Relaxed crystal structures

CeV3O9 (P21/m), relaxed in r2SCAN:
{"group": "P2_1/m", "cell": {"a": 5.095, "b": 7.116, "c": 7.985, "beta": 91.95}, "sites": [["Ce", "2e", 0.0323, 0.25, 0.4337], ["V", "2a", 0, 0, 0], ["V", "4f", 0.478, 0.0099, 0.7081], ["O", "2e", 0.0774, 0.25, 0.9854], ["O", "2e", 0.3562, 0.25, 0.6622], ["O", "2e", 0.4331, 0.25, 0.3118], ["O", "4f", 0.1648, 0.557, 0.7861], ["O", "4f", 0.2588, 0.5408, 0.4604], ["O", "4f", 0.329, 0.5495, 0.1263]]}

CeV3O9 (P-1), relaxed in r2SCAN:
{"group": "P-1", "cell": {"a": 7.083, "b": 7.272, "c": 13.295, "alpha": 97.87, "beta": 98.4, "gamma": 90.09}, "sites": [["Ce", "2i", 0.2131, 0.1766, 0.2025], ["Ce", "2i", 0.2411, 0.6672, 0.1695], ["V", "2i", 0.0121, 0.4757, 0.3853], ["V", "2i", 0.013, 0.9663, 0.3852], ["V", "2i", 0.3072, 0.362, 0.9589], ["V", "2i", 0.3147, 0.8706, 0.961], ["V", "2i", 0.3308, 0.3014, 0.7027], ["V", "2i", 0.3339, 0.8022, 0.7066], ["O", "2i", 0.0421, 0.7849, 0.637], ["O", "2i", 0.0773, 0.2796, 0.619], ["O", "2i", 0.0912, 0.3449, 0.8943], ["O", "2i", 0.1086, 0.849, 0.8843], ["O", "2i", 0.1398, 0.4707, 0.2836], ["O", "2i", 0.1417, 0.9217, 0.284], ["O", "2i", 0.1698, 0.5103, 0.488], ["O", "2i", 0.1701, 0.9841, 0.4882], ["O", "2i", 0.2392, 0.9165, 0.0882], ["O", "2i", 0.2481, 0.3795, 0.0924], ["O", "2i", 0.2594, 0.552, 0.6961], ["O", "2i", 0.2599, 0.0486, 0.7], ["O", "2i", 0.3643, 0.6219, 0.9844], ["O", "2i", 0.3839, 0.1163, 0.9684], ["O", "2i", 0.4259, 0.341, 0.8315], ["O", "2i", 0.4499, 0.8274, 0.8293], ["O", "2i", 0.4732, 0.7123, 0.3447], ["O", "2i", 0.4789, 0.2101, 0.3512]]}
